Relaxed crystal structures

Tl2SrP4O12 (I-4), relaxed in r2SCAN:
{"group": "I-4", "cell": {"a": 7.599, "c": 10.224}, "sites": [["Tl", "4e", 0, 0, 0.1681], ["Sr", "2c", 0, 0.5, 0.25], ["P", "8g", 0.1556, 0.2147, 0.5312], ["O", "8g", 0.0509, 0.8099, 0.5663], ["O", "8g", 0.1222, 0.682, 0.0461], ["O", "8g", 0.1872, 0.75, 0.3426]]}

SrSi(PO4)2 (C2/m), relaxed in r2SCAN:
{"group": "C2/m", "cell": {"a": 7.772, "b": 4.973, "c": 7.263, "beta": 94.28}, "sites": [["Sr", "2c", 0, 0, 0.5], ["Si", "2a", 0, 0, 0], ["P", "4i", 0.3655, 0, 0.2016], ["O", "4i", 0.2201, 0, 0.05], ["O", "4i", 0.3135, 0, 0.3976], ["O", "8j", 0.4789, 0.2529, 0.1762]]}

Na2SrP4O12 (I-4), relaxed in r2SCAN:
{"group": "I-4", "cell": {"a": 7.158, "c": 9.992}, "sites": [["Na", "4e", 0, 0, 0.1633], ["Sr", "2c", 0, 0.5, 0.25], ["P", "8g", 0.161, 0.2302, 0.5398], ["O", "8g", 0.0608, 0.792, 0.56], ["O", "8g", 0.0955, 0.7081, 0.0335], ["O", "8g", 0.1965, 0.7621, 0.3236]]}

Rb2SrP4O12 (I-4), relaxed in r2SCAN:
{"group": "I-4", "cell": {"a": 7.61, "c": 10.29}, "sites": [["Rb", "4e", 0, 0, 0.1731], ["Sr", "2c", 0, 0.5, 0.25], ["P", "8g", 0.1584, 0.2128, 0.5301], ["O", "8g", 0.0479, 0.8099, 0.5663], ["O", "8g", 0.1253, 0.6864, 0.0473], ["O", "8g", 0.1852, 0.7469, 0.3448]]}

SrB2P2O9 (C2), relaxed in r2SCAN:
{"group": "C2", "cell": {"a": 7.755, "b": 4.441, "c": 9.387, "beta": 90.26}, "sites": [["Sr", "2b", 0, 0.034, 0.5], ["B", "4c", 0.0426, -0.019, 0.1336], ["P", "4c", 0.7012, 0.9789, 0.2451], ["O", "2a", 0, 0.082, 0], ["O", "4c", 0.898, 0.043, 0.2418], ["O", "4c", 0.1872, 0.1441, 0.204], ["O", "4c", 0.0935, 0.6612, 0.1391], ["O", "4c", 0.65, 0.0319, 0.4]]}

SrBe2(PO4)2 (P321), relaxed in r2SCAN:
{"group": "P321", "cell": {"a": 4.918, "c": 7.396}, "sites": [["Sr", "1a", 0, 0, 0], ["P", "2d", "1/3", "2/3", 0.2908], ["Be", "2d", "1/3", "2/3", 0.7037], ["O", "2d", "1/3", "2/3", 0.4925], ["O", "6g", 0.4121, 0.422, 0.2124]]}

SrBe2(PO4)2 (R3), relaxed in r2SCAN:
{"group": "R3", "cell": {"a": 5.029, "c": 22.803}, "sites": [["Sr", "3a", 0, 0, 0], ["P", "3a", 0, 0, 0.7455], ["P", "3a", 0, 0, 0.5518], ["Be", "3a", 0, 0, 0.878], ["Be", "3a", 0, 0, 0.4176], ["O", "3a", 0, 0, 0.8105], ["O", "3a", 0, 0, 0.4853], ["O", "9b", 0.5393, 0.5322, 0.0531], ["O", "9b", 0.4648, 0.4694, 0.2423]]}
